Relaxed surfaces of Fe4Ti2O9 (P-1)

Miller indices refer to the conventional cell with roughly a = 5.5 Å, b = 7.5 Å, c = 8.8 Å, alpha = 112.8°, beta = 106.0°, gamma = 96.2°. A slab's termination, or an adsorbate's site, needn't be the most stable one. Unless it was free, the lattice is the bulk crystal's, which may come from another functional.

A (1-10) slab with H added as an adsorbate (Fe32HO72Ti16, net moment 1 μB), relaxed in r2SCAN+U with the first 36 atoms held:
121
Lattice="8.8455 0 0 -0.0094 15.1948 0 0 0 23.5514" pbc="T T F"
Fe 7.33 2.447 6.745
Fe 7.348 7.525 6.692
Fe 2.902 10.044 6.745
Fe 2.921 15.123 6.691
Fe 2.875 5.027 6.758
Fe 7.293 12.624 6.758
O 7.401 0.631 7.089
O 1.299 0.817 7.069
O 4.463 0.937 7.089
O 7.366 5.667 7.126
O 1.216 5.833 7.13
O 4.503 5.926 7.123
O 2.973 8.228 7.089
O 5.716 8.415 7.069
O 0.035 8.534 7.089
O 2.939 13.264 7.126
O 5.634 13.431 7.13
O 0.076 13.523 7.122
O 2.938 3.16 7.163
O 5.688 3.339 7.163
O 0.082 3.424 7.153
O 7.356 10.757 7.163
O 1.26 10.936 7.163
O 4.5 11.022 7.153
Ti 1.418 2.409 7.946
Fe 1.444 7.539 7.948
Ti 5.835 10.006 7.946
Fe 5.862 15.136 7.947
Ti 5.853 5.009 7.982
Ti 1.425 12.607 7.981
Ti 4.377 2.404 8.344
Ti 8.795 10.001 8.342
Ti 8.817 5.017 8.388
Fe 4.33 7.531 8.355
Ti 4.389 12.614 8.389
Fe 8.748 15.128 8.353
O 5.731 1.49 9.347
O 0.164 1.661 9.34
O 2.821 1.701 9.334
O 4.464 4.15 9.304
O 7.282 4.28 9.293
O 4.585 9.253 9.338
O 7.246 9.301 9.328
O 0.053 11.745 9.302
O 2.849 11.876 9.292
O 1.361 4.055 9.384
O 5.802 6.544 9.369
O 0 6.707 9.378
O 2.757 6.768 9.391
O 1.304 9.084 9.355
O 5.772 11.648 9.379
O 1.373 14.143 9.377
O 4.416 14.3 9.387
O 7.179 14.373 9.395
Fe 7.333 2.512 10.206
Fe 2.959 5.014 10.218
Fe 7.245 7.519 10.241
Fe 2.917 10.104 10.196
Fe 7.382 12.617 10.217
Fe 2.822 15.114 10.28
Fe 1.281 2.493 10.838
Fe 1.396 7.579 10.796
Fe 5.694 10.094 10.838
Fe 1.279 12.598 10.837
Fe 5.795 15.173 10.787
Fe 5.733 4.979 10.867
O 4.237 0.819 11.641
O 1.451 0.741 11.679
O 7.258 0.961 11.672
O 2.865 3.456 11.688
O 1.402 5.808 11.716
O 4.07 5.855 11.707
O 7.346 6.018 11.699
O 5.895 8.337 11.656
O 8.65 8.404 11.67
O 2.845 8.558 11.678
O 7.294 11.062 11.673
O 5.819 13.41 11.743
O 8.525 13.455 11.739
O 2.877 13.557 11.693
O 5.811 3.232 11.806
O 8.622 3.352 11.771
O 1.366 10.846 11.767
O 4.195 10.941 11.76
Fe 8.696 0.012 12.602
Ti 4.204 2.436 12.739
Ti 8.715 5.113 12.7
Fe 4.325 7.569 12.694
Ti 8.679 10.077 12.659
Ti 4.247 12.731 12.717
Fe 2.847 0.036 13.096
Ti 7.185 2.522 13.075
Ti 2.838 5.097 13.108
Fe 7.204 7.568 13.097
Ti 2.816 10.08 13.053
Ti 7.213 12.69 13.109
O 8.565 1.537 13.925
O 5.698 1.819 13.949
O 4.178 4.118 13.904
O 7.413 4.156 13.924
O 1.296 4.404 13.903
O 4.148 9.17 13.934
O 7.436 9.274 13.919
O 1.288 9.441 13.917
O 2.979 11.743 13.91
O 8.559 11.676 13.906
O 5.719 11.937 13.899
O 2.971 1.796 14.012
O 8.608 6.578 13.96
O 2.939 6.704 13.968
O 5.68 6.888 13.968
O 4.189 14.138 13.989
O 7.363 14.287 13.981
O 1.192 14.478 14.177
Fe 1.282 2.545 14.286
Fe 5.777 5.075 14.317
Fe 5.774 10.073 14.295
Fe 1.332 12.554 14.331
Fe 1.303 7.579 14.35
Fe 5.719 15.151 14.369
H 0.799 14.966 14.912

A (1-10) slab with H added as an adsorbate (Fe32HO72Ti16, net moment 1 μB), relaxed in r2SCAN+U with the first 36 atoms held:
121
Lattice="8.8455 0 0 -0.0094 15.1948 0 0 0 23.5514" pbc="T T F"
Fe 7.33 2.447 6.745
Fe 7.348 7.525 6.692
Fe 2.902 10.044 6.745
Fe 2.921 15.123 6.691
Fe 2.875 5.027 6.758
Fe 7.293 12.624 6.758
O 7.401 0.631 7.089
O 1.299 0.817 7.069
O 4.463 0.937 7.089
O 7.366 5.667 7.126
O 1.216 5.833 7.13
O 4.503 5.926 7.123
O 2.973 8.228 7.089
O 5.716 8.415 7.069
O 0.035 8.534 7.089
O 2.939 13.264 7.126
O 5.634 13.431 7.13
O 0.076 13.523 7.122
O 2.938 3.16 7.163
O 5.688 3.339 7.163
O 0.082 3.424 7.153
O 7.356 10.757 7.163
O 1.26 10.936 7.163
O 4.5 11.022 7.153
Ti 1.418 2.409 7.946
Fe 1.444 7.539 7.948
Ti 5.835 10.006 7.946
Fe 5.862 15.136 7.947
Ti 5.853 5.009 7.982
Ti 1.425 12.607 7.981
Ti 4.377 2.404 8.344
Ti 8.795 10.001 8.342
Ti 8.817 5.017 8.388
Fe 4.33 7.531 8.355
Ti 4.389 12.614 8.389
Fe 8.748 15.128 8.353
O 2.847 1.666 9.3
O 1.376 4.096 9.342
O 4.444 4.15 9.307
O 7.277 4.292 9.28
O 4.59 9.251 9.341
O 7.246 9.3 9.335
O 0.032 11.744 9.303
O 2.855 11.862 9.291
O 5.713 1.472 9.366
O 0.144 1.645 9.353
O 5.811 6.563 9.363
O 0.017 6.718 9.383
O 2.767 6.773 9.395
O 1.303 9.084 9.359
O 5.789 11.642 9.386
O 1.379 14.133 9.376
O 4.425 14.279 9.395
O 7.181 14.357 9.401
Fe 7.348 2.417 10.167
Fe 2.927 5.018 10.194
Fe 7.272 7.521 10.241
Fe 2.922 10.088 10.203
Fe 7.378 12.599 10.224
Fe 2.812 15.124 10.255
Fe 1.4 2.427 10.826
Fe 5.777 5.012 10.798
Fe 1.408 7.564 10.803
Fe 5.721 10.055 10.834
Fe 1.341 12.564 10.849
Fe 5.854 15.155 10.803
O 4.235 0.795 11.71
O 5.851 3.189 11.689
O 2.936 3.422 11.705
O 1.433 5.758 11.711
O 4.088 5.812 11.708
O 7.369 5.997 11.694
O 5.912 8.308 11.664
O 8.665 8.367 11.678
O 2.864 8.527 11.687
O 7.315 11.012 11.684
O 5.859 13.358 11.739
O 8.515 13.395 11.728
O 2.968 13.545 11.72
O 1.53 0.613 11.75
O 7.285 0.871 11.76
O 8.576 3.331 11.79
O 1.394 10.794 11.777
O 4.22 10.915 11.762
Ti 4.381 2.508 12.546
Ti 8.712 5.047 12.668
Fe 4.343 7.538 12.69
Ti 8.705 10.04 12.672
Ti 4.324 12.638 12.716
Fe 8.783 15.096 12.723
Ti 7.304 2.452 13.063
Ti 2.858 5.056 13.098
Fe 7.232 7.519 13.113
Ti 2.819 10.054 13.081
Ti 7.273 12.63 13.119
Fe 2.798 15.039 13.09
O 5.699 1.817 13.904
O 4.189 4.018 13.902
O 7.406 4.113 13.911
O 1.325 4.323 13.889
O 4.169 9.132 13.934
O 7.46 9.226 13.932
O 1.31 9.385 13.932
O 8.604 11.622 13.918
O 3.002 11.72 13.911
O 5.748 11.894 13.909
O 8.578 1.512 13.993
O 8.63 6.519 13.963
O 2.962 6.642 13.982
O 5.693 6.835 13.962
O 4.248 14.154 13.97
O 7.425 14.205 14.025
O 1.303 14.414 14.037
O 3.02 1.629 14.099
Fe 1.283 2.502 14.338
Fe 5.777 5.023 14.312
Fe 1.319 7.519 14.35
Fe 5.798 10.023 14.306
Fe 1.354 12.588 14.348
Fe 5.813 15.137 14.284
H 3.629 1.667 14.847

A (1-10) slab with H added as an adsorbate (Fe32HO72Ti16, net moment 1 μB), relaxed in r2SCAN+U with the first 36 atoms held:
121
Lattice="8.8455 0 0 -0.0094 15.1948 0 0 0 23.5514" pbc="T T F"
Fe 7.33 2.447 6.745
Fe 7.348 7.525 6.692
Fe 2.902 10.044 6.745
Fe 2.921 15.123 6.691
Fe 2.875 5.027 6.758
Fe 7.293 12.624 6.758
O 7.401 0.631 7.089
O 1.299 0.817 7.069
O 4.463 0.937 7.089
O 7.366 5.667 7.126
O 1.216 5.833 7.13
O 4.503 5.926 7.123
O 2.973 8.228 7.089
O 5.716 8.415 7.069
O 0.035 8.534 7.089
O 2.939 13.264 7.126
O 5.634 13.431 7.13
O 0.076 13.523 7.122
O 2.938 3.16 7.163
O 5.688 3.339 7.163
O 0.082 3.424 7.153
O 7.356 10.757 7.163
O 1.26 10.936 7.163
O 4.5 11.022 7.153
Ti 1.418 2.409 7.946
Fe 1.444 7.539 7.948
Ti 5.835 10.006 7.946
Fe 5.862 15.136 7.947
Ti 5.853 5.009 7.982
Ti 1.425 12.607 7.981
Ti 4.377 2.404 8.344
Ti 8.795 10.001 8.342
Ti 8.817 5.017 8.388
Fe 4.33 7.531 8.355
Ti 4.389 12.614 8.389
Fe 8.748 15.128 8.353
O 0.162 1.658 9.33
O 2.826 1.7 9.334
O 4.448 4.157 9.304
O 7.28 4.273 9.292
O 4.586 9.252 9.339
O 7.251 9.298 9.32
O 0.039 11.746 9.297
O 2.854 11.867 9.282
O 5.723 1.488 9.36
O 1.36 4.053 9.385
O 5.813 6.555 9.364
O 0.005 6.701 9.378
O 2.76 6.767 9.389
O 1.303 9.079 9.357
O 5.777 11.648 9.382
O 1.375 14.145 9.37
O 4.425 14.307 9.381
O 7.176 14.37 9.397
Fe 7.338 2.492 10.186
Fe 2.937 5.028 10.207
Fe 7.264 7.544 10.243
Fe 2.921 10.103 10.211
Fe 7.381 12.61 10.219
Fe 2.814 15.104 10.28
Fe 1.27 2.464 10.83
Fe 5.742 5.042 10.822
Fe 1.395 7.584 10.81
Fe 1.31 12.585 10.847
Fe 5.824 15.145 10.806
Fe 5.678 10.096 10.853
O 2.943 13.57 11.64
O 1.45 0.765 11.678
O 4.236 0.807 11.701
O 7.265 0.956 11.697
O 5.786 3.24 11.723
O 2.865 3.418 11.689
O 1.411 5.781 11.722
O 4.059 5.828 11.715
O 7.355 6.007 11.69
O 5.893 8.325 11.659
O 8.645 8.381 11.671
O 2.848 8.541 11.687
O 7.297 11.037 11.666
O 5.832 13.399 11.74
O 8.502 13.431 11.711
O 8.613 3.327 11.766
O 1.378 10.812 11.754
O 4.191 10.932 11.777
Ti 4.315 2.513 12.546
Ti 8.696 5.098 12.699
Fe 4.317 7.568 12.695
Ti 8.695 10.084 12.676
Fe 8.78 15.128 12.711
Ti 4.246 12.763 12.781
Ti 7.237 2.469 13.063
Ti 2.818 5.083 13.115
Fe 7.211 7.559 13.097
Ti 2.819 10.111 13.069
Ti 7.22 12.658 13.101
Fe 2.818 15.082 13.112
O 5.675 1.849 13.914
O 4.165 4.064 13.889
O 7.383 4.149 13.874
O 1.294 4.322 13.89
O 4.137 9.157 13.94
O 7.447 9.251 13.927
O 1.295 9.426 13.914
O 8.585 11.656 13.886
O 2.948 11.777 13.908
O 5.728 11.897 13.891
O 8.514 1.549 13.99
O 8.62 6.551 13.957
O 2.934 6.665 13.995
O 5.679 6.868 13.956
O 4.318 14.145 14.043
O 7.406 14.236 13.993
O 1.235 14.496 14.015
O 3.04 1.721 14.139
Fe 1.258 2.479 14.333
Fe 5.752 5.054 14.294
Fe 1.305 7.574 14.349
Fe 5.778 10.04 14.296
Fe 1.302 12.684 14.326
Fe 5.828 15.187 14.357
H 3.626 1.809 14.9

A (1-10) slab with H added as an adsorbate (Fe32HO72Ti16, net moment 1 μB), relaxed in r2SCAN+U with the first 36 atoms held:
121
Lattice="8.8455 0 0 -0.0094 15.1948 0 0 0 23.5514" pbc="T T F"
Fe 7.33 2.447 6.745
Fe 7.348 7.525 6.692
Fe 2.902 10.044 6.745
Fe 2.921 15.123 6.691
Fe 2.875 5.027 6.758
Fe 7.293 12.624 6.758
O 7.401 0.631 7.089
O 1.299 0.817 7.069
O 4.463 0.937 7.089
O 7.366 5.667 7.126
O 1.216 5.833 7.13
O 4.503 5.926 7.123
O 2.973 8.228 7.089
O 5.716 8.415 7.069
O 0.035 8.534 7.089
O 2.939 13.264 7.126
O 5.634 13.431 7.13
O 0.076 13.523 7.122
O 2.938 3.16 7.163
O 5.688 3.339 7.163
O 0.082 3.424 7.153
O 7.356 10.757 7.163
O 1.26 10.936 7.163
O 4.5 11.022 7.153
Ti 1.418 2.409 7.946
Fe 1.444 7.539 7.948
Ti 5.835 10.006 7.946
Fe 5.862 15.136 7.947
Ti 5.853 5.009 7.982
Ti 1.425 12.607 7.981
Ti 4.377 2.404 8.344
Ti 8.795 10.001 8.342
Ti 8.817 5.017 8.388
Fe 4.33 7.531 8.355
Ti 4.389 12.614 8.389
Fe 8.748 15.128 8.353
O 0.176 1.654 9.343
O 2.832 1.711 9.323
O 4.458 4.155 9.307
O 7.282 4.275 9.301
O 4.578 9.253 9.336
O 7.243 9.294 9.32
O 0.028 11.739 9.289
O 2.857 11.87 9.287
O 5.728 1.492 9.354
O 1.362 4.055 9.388
O 5.81 6.547 9.367
O 0.003 6.7 9.378
O 2.759 6.769 9.39
O 1.298 9.076 9.358
O 5.771 11.645 9.382
O 1.374 14.143 9.364
O 4.428 14.302 9.38
O 7.174 14.37 9.396
Fe 7.348 2.497 10.179
Fe 2.951 5.032 10.215
Fe 7.262 7.531 10.249
Fe 2.906 10.098 10.206
Fe 7.362 12.592 10.201
Fe 2.822 15.117 10.244
Fe 1.299 2.479 10.837
Fe 5.731 5.028 10.845
Fe 1.383 7.584 10.817
Fe 5.673 10.074 10.848
Fe 1.318 12.584 10.848
Fe 5.808 15.177 10.802
O 1.561 0.762 11.633
O 4.259 0.82 11.689
O 7.251 0.996 11.694
O 2.874 3.451 11.687
O 1.405 5.791 11.728
O 4.061 5.847 11.725
O 7.358 6.003 11.699
O 5.885 8.318 11.659
O 8.633 8.389 11.681
O 2.835 8.551 11.692
O 4.172 10.954 11.747
O 7.252 11.006 11.667
O 8.443 13.339 11.673
O 5.818 13.43 11.748
O 2.911 13.62 11.692
O 5.79 3.255 11.799
O 8.657 3.29 11.823
O 1.353 10.809 11.763
Fe 8.706 15.13 12.604
Ti 4.21 2.466 12.678
Ti 8.699 5.104 12.728
Fe 4.318 7.585 12.707
Ti 8.637 10.119 12.665
Ti 4.271 12.685 12.72
Ti 7.132 2.536 12.996
Ti 2.82 5.112 13.116
Fe 7.207 7.568 13.105
Ti 2.765 10.089 13.083
Ti 7.242 12.789 13.132
Fe 2.713 15.14 13.093
O 3.02 1.653 13.947
O 5.714 1.837 13.938
O 4.135 4.078 13.921
O 7.368 4.17 13.872
O 1.296 4.362 13.916
O 4.145 9.186 13.923
O 7.425 9.268 13.93
O 1.266 9.44 13.945
O 8.554 11.704 13.893
O 2.939 11.762 13.888
O 5.706 11.963 13.873
O 8.614 6.563 13.969
O 2.928 6.698 13.998
O 5.677 6.874 13.964
O 4.112 14.149 13.974
O 1.198 14.52 14.008
O 7.289 14.323 14.109
O 8.532 1.653 14.242
Fe 5.731 5.063 14.324
Fe 5.77 10.1 14.279
Fe 1.31 12.688 14.3
Fe 1.417 2.528 14.373
Fe 1.294 7.588 14.37
Fe 5.619 15.172 14.377
H 8.36 0.851 14.759

A (1-10) slab with H added as an adsorbate (Fe32HO72Ti16, net moment 1 μB), relaxed in r2SCAN+U with the first 36 atoms held:
121
Lattice="8.8455 0 0 -0.0094 15.1948 0 0 0 23.5514" pbc="T T F"
Fe 7.33 2.447 6.745
Fe 7.348 7.525 6.692
Fe 2.902 10.044 6.745
Fe 2.921 15.123 6.691
Fe 2.875 5.027 6.758
Fe 7.293 12.624 6.758
O 7.401 0.631 7.089
O 1.299 0.817 7.069
O 4.463 0.937 7.089
O 7.366 5.667 7.126
O 1.216 5.833 7.13
O 4.503 5.926 7.123
O 2.973 8.228 7.089
O 5.716 8.415 7.069
O 0.035 8.534 7.089
O 2.939 13.264 7.126
O 5.634 13.431 7.13
O 0.076 13.523 7.122
O 2.938 3.16 7.163
O 5.688 3.339 7.163
O 0.082 3.424 7.153
O 7.356 10.757 7.163
O 1.26 10.936 7.163
O 4.5 11.022 7.153
Ti 1.418 2.409 7.946
Fe 1.444 7.539 7.948
Ti 5.835 10.006 7.946
Fe 5.862 15.136 7.947
Ti 5.853 5.009 7.982
Ti 1.425 12.607 7.981
Ti 4.377 2.404 8.344
Ti 8.795 10.001 8.342
Ti 8.817 5.017 8.388
Fe 4.33 7.531 8.355
Ti 4.389 12.614 8.389
Fe 8.748 15.128 8.353
O 5.723 1.535 9.312
O 0.153 1.661 9.334
O 2.813 1.7 9.331
O 4.454 4.166 9.302
O 7.282 4.276 9.297
O 4.576 9.254 9.338
O 7.239 9.298 9.338
O 0.025 11.74 9.311
O 2.854 11.857 9.293
O 7.22 14.326 9.326
O 1.36 4.056 9.385
O 5.803 6.55 9.37
O 0.003 6.706 9.382
O 2.756 6.769 9.397
O 1.3 9.083 9.362
O 5.783 11.645 9.404
O 1.385 14.133 9.382
O 4.409 14.279 9.377
Fe 7.324 2.485 10.189
Fe 2.957 5.014 10.217
Fe 7.247 7.51 10.248
Fe 2.912 10.092 10.209
Fe 7.359 12.648 10.177
Fe 2.843 15.124 10.246
Fe 1.265 2.498 10.818
Fe 1.401 7.557 10.804
Fe 5.685 10.059 10.836
Fe 5.814 15.134 10.802
Fe 5.734 4.976 10.855
Fe 1.305 12.579 10.857
O 1.458 0.729 11.636
O 4.119 0.802 11.722
O 7.297 0.976 11.674
O 2.851 3.446 11.679
O 1.394 5.791 11.731
O 4.062 5.823 11.722
O 7.341 6.007 11.7
O 5.889 8.317 11.673
O 8.652 8.381 11.685
O 2.847 8.538 11.689
O 7.286 11.014 11.74
O 8.44 13.428 11.728
O 2.907 13.587 11.73
O 5.769 3.199 11.771
O 8.607 3.341 11.757
O 1.368 10.809 11.795
O 4.185 10.926 11.776
O 5.815 13.317 11.832
Fe 8.748 15.188 12.536
Ti 4.228 2.439 12.648
Ti 8.691 5.077 12.709
Fe 4.314 7.531 12.705
Ti 8.72 10.009 12.704
Ti 4.256 12.682 12.723
Ti 7.193 12.511 13.046
Ti 7.206 2.459 13.063
Ti 2.809 5.056 13.117
Fe 7.191 7.531 13.118
Ti 2.822 10.055 13.086
Fe 2.731 15.148 13.135
O 8.541 1.51 13.932
O 5.689 1.806 13.928
O 4.127 4.052 13.922
O 7.382 4.131 13.89
O 1.277 4.325 13.898
O 1.293 9.391 13.946
O 2.983 11.703 13.937
O 8.57 11.659 13.929
O 1.139 14.434 13.94
O 2.967 1.648 13.964
O 8.6 6.54 13.975
O 2.93 6.66 13.987
O 5.669 6.834 13.974
O 4.151 9.13 13.952
O 7.439 9.232 13.954
O 5.715 11.895 13.963
O 4.113 14.129 14.019
O 7.308 14.234 14.16
Fe 1.306 2.457 14.3
Fe 5.735 5.012 14.308
Fe 1.347 12.611 14.253
Fe 1.297 7.526 14.381
Fe 5.774 10.02 14.351
Fe 5.606 15.175 14.398
H 8.067 14.422 14.735

A (1-10) slab with H added as an adsorbate (Fe32HO72Ti16, net moment 1 μB), relaxed in r2SCAN+U with the first 36 atoms held:
121
Lattice="8.8455 0 0 -0.0094 15.1948 0 0 0 23.5514" pbc="T T F"
Fe 7.33 2.447 6.745
Fe 7.348 7.525 6.692
Fe 2.902 10.044 6.745
Fe 2.921 15.123 6.691
Fe 2.875 5.027 6.758
Fe 7.293 12.624 6.758
O 7.401 0.631 7.089
O 1.299 0.817 7.069
O 4.463 0.937 7.089
O 7.366 5.667 7.126
O 1.216 5.833 7.13
O 4.503 5.926 7.123
O 2.973 8.228 7.089
O 5.716 8.415 7.069
O 0.035 8.534 7.089
O 2.939 13.264 7.126
O 5.634 13.431 7.13
O 0.076 13.523 7.122
O 2.938 3.16 7.163
O 5.688 3.339 7.163
O 0.082 3.424 7.153
O 7.356 10.757 7.163
O 1.26 10.936 7.163
O 4.5 11.022 7.153
Ti 1.418 2.409 7.946
Fe 1.444 7.539 7.948
Ti 5.835 10.006 7.946
Fe 5.862 15.136 7.947
Ti 5.853 5.009 7.982
Ti 1.425 12.607 7.981
Ti 4.377 2.404 8.344
Ti 8.795 10.001 8.342
Ti 8.817 5.017 8.388
Fe 4.33 7.531 8.355
Ti 4.389 12.614 8.389
Fe 8.748 15.128 8.353
O 0.165 1.658 9.342
O 2.832 1.705 9.318
O 4.459 4.154 9.297
O 7.281 4.28 9.293
O 4.579 9.257 9.337
O 7.241 9.304 9.335
O 0.033 11.74 9.295
O 2.857 11.865 9.287
O 5.723 1.485 9.351
O 1.36 4.055 9.38
O 5.802 6.55 9.368
O 0.003 6.709 9.378
O 2.758 6.771 9.393
O 1.301 9.085 9.358
O 5.779 11.648 9.396
O 1.375 14.134 9.37
O 4.421 14.291 9.385
O 7.174 14.367 9.384
Fe 7.327 2.51 10.215
Fe 2.957 5.015 10.219
Fe 7.251 7.516 10.247
Fe 2.911 10.097 10.207
Fe 7.372 12.612 10.166
Fe 2.823 15.129 10.255
Fe 1.283 2.484 10.84
Fe 1.401 7.563 10.804
Fe 5.679 10.071 10.844
Fe 5.797 15.189 10.806
Fe 5.729 4.997 10.86
Fe 1.313 12.591 10.852
O 1.562 0.753 11.627
O 4.241 0.795 11.686
O 7.224 0.978 11.688
O 2.864 3.459 11.673
O 1.396 5.799 11.723
O 4.063 5.844 11.719
O 7.346 6.024 11.694
O 5.89 8.327 11.669
O 8.65 8.399 11.674
O 2.846 8.552 11.682
O 7.266 11.039 11.725
O 8.439 13.358 11.677
O 2.906 13.603 11.717
O 5.772 3.237 11.774
O 8.621 3.327 11.776
O 1.366 10.821 11.777
O 4.182 10.954 11.757
O 5.82 13.452 11.797
Fe 8.708 15.171 12.591
Ti 4.26 2.475 12.656
Ti 8.684 5.087 12.718
Fe 4.311 7.553 12.706
Ti 8.702 10.036 12.679
Ti 4.27 12.713 12.726
Ti 7.261 12.61 13.047
Ti 7.244 2.466 13.106
Ti 2.801 5.078 13.109
Fe 7.193 7.549 13.116
Ti 2.812 10.087 13.074
Fe 2.69 15.148 13.124
O 3.003 1.649 13.933
O 5.692 1.846 13.946
O 4.125 4.068 13.913
O 7.371 4.177 13.877
O 1.281 4.34 13.893
O 4.151 9.166 13.936
O 7.438 9.257 13.939
O 1.288 9.423 13.932
O 2.981 11.74 13.915
O 8.577 11.689 13.915
O 5.725 11.934 13.875
O 8.609 6.565 13.966
O 2.929 6.68 13.982
O 5.668 6.862 13.974
O 4.115 14.15 13.999
O 1.159 14.47 14.015
O 8.521 1.605 14.059
Fe 1.346 2.465 14.306
Fe 5.724 5.04 14.31
Fe 5.777 10.068 14.304
Fe 1.352 12.651 14.297
O 7.26 14.234 14.293
Fe 5.585 0.025 14.442
Fe 1.3 7.56 14.372
H 8.037 14.558 14.774

A (1-10) slab with H added as an adsorbate (Fe32HO72Ti16, net moment 1 μB), relaxed in r2SCAN+U with the first 36 atoms held:
121
Lattice="8.8455 0 0 -0.0094 15.1948 0 0 0 23.5514" pbc="T T F"
Fe 7.33 2.447 6.745
Fe 7.348 7.525 6.692
Fe 2.902 10.044 6.745
Fe 2.921 15.123 6.691
Fe 2.875 5.027 6.758
Fe 7.293 12.624 6.758
O 7.401 0.631 7.089
O 1.299 0.817 7.069
O 4.463 0.937 7.089
O 7.366 5.667 7.126
O 1.216 5.833 7.13
O 4.503 5.926 7.123
O 2.973 8.228 7.089
O 5.716 8.415 7.069
O 0.035 8.534 7.089
O 2.939 13.264 7.126
O 5.634 13.431 7.13
O 0.076 13.523 7.122
O 2.938 3.16 7.163
O 5.688 3.339 7.163
O 0.082 3.424 7.153
O 7.356 10.757 7.163
O 1.26 10.936 7.163
O 4.5 11.022 7.153
Ti 1.418 2.409 7.946
Fe 1.444 7.539 7.948
Ti 5.835 10.006 7.946
Fe 5.862 15.136 7.947
Ti 5.853 5.009 7.982
Ti 1.425 12.607 7.981
Ti 4.377 2.404 8.344
Ti 8.795 10.001 8.342
Ti 8.817 5.017 8.388
Fe 4.33 7.531 8.355
Ti 4.389 12.614 8.389
Fe 8.748 15.128 8.353
O 5.721 1.48 9.342
O 0.167 1.657 9.336
O 2.832 1.704 9.316
O 4.461 4.154 9.3
O 7.28 4.282 9.292
O 4.578 9.257 9.337
O 7.241 9.303 9.337
O 0.031 11.743 9.305
O 2.853 11.866 9.289
O 1.361 4.055 9.379
O 5.801 6.549 9.369
O 0.003 6.708 9.38
O 2.757 6.769 9.394
O 1.298 9.084 9.359
O 5.783 11.65 9.397
O 1.375 14.133 9.376
O 4.422 14.284 9.389
O 7.179 14.363 9.389
Fe 7.328 2.504 10.191
Fe 2.957 5.013 10.218
Fe 7.248 7.512 10.248
Fe 2.908 10.098 10.203
Fe 7.374 12.623 10.189
Fe 2.834 15.131 10.261
Fe 1.281 2.488 10.829
Fe 1.399 7.557 10.804
Fe 5.677 10.068 10.84
Fe 5.805 15.184 10.811
Fe 5.728 4.989 10.86
Fe 1.294 12.592 10.855
O 1.567 0.755 11.619
O 4.244 0.789 11.674
O 7.217 1 11.653
O 2.864 3.45 11.671
O 1.396 5.791 11.728
O 4.06 5.835 11.721
O 7.345 6.014 11.695
O 5.888 8.323 11.67
O 8.65 8.391 11.68
O 2.843 8.547 11.684
O 7.273 11.041 11.724
O 8.449 13.401 11.733
O 2.885 13.595 11.731
O 5.76 3.234 11.78
O 8.622 3.331 11.76
O 1.359 10.819 11.782
O 4.184 10.947 11.757
O 5.823 13.431 11.801
Fe 8.778 15.172 12.603
Ti 4.24 2.451 12.656
Ti 8.686 5.071 12.715
Fe 4.315 7.542 12.706
Ti 8.696 10.031 12.683
Ti 4.249 12.706 12.729
Ti 7.221 2.444 13.06
Ti 2.803 5.068 13.114
Fe 7.194 7.535 13.116
Ti 2.807 10.068 13.07
Ti 7.23 12.581 13.061
Fe 2.634 15.119 13.158
O 2.983 1.637 13.929
O 5.693 1.825 13.936
O 4.123 4.054 13.915
O 7.382 4.14 13.875
O 1.28 4.322 13.893
O 4.145 9.147 13.937
O 7.433 9.245 13.939
O 1.285 9.413 13.936
O 2.983 11.719 13.918
O 8.56 11.667 13.925
O 5.71 11.911 13.888
O 8.537 1.532 13.962
O 8.605 6.547 13.971
O 2.926 6.668 13.986
O 5.669 6.838 13.969
O 4.118 14.14 13.991
O 1.183 14.418 14.129
Fe 1.322 2.45 14.298
Fe 5.734 5.013 14.297
Fe 5.768 10.045 14.312
Fe 1.344 12.593 14.344
O 7.263 14.19 14.296
Fe 5.598 0.004 14.433
Fe 1.294 7.547 14.369
H 8.077 14.447 14.763
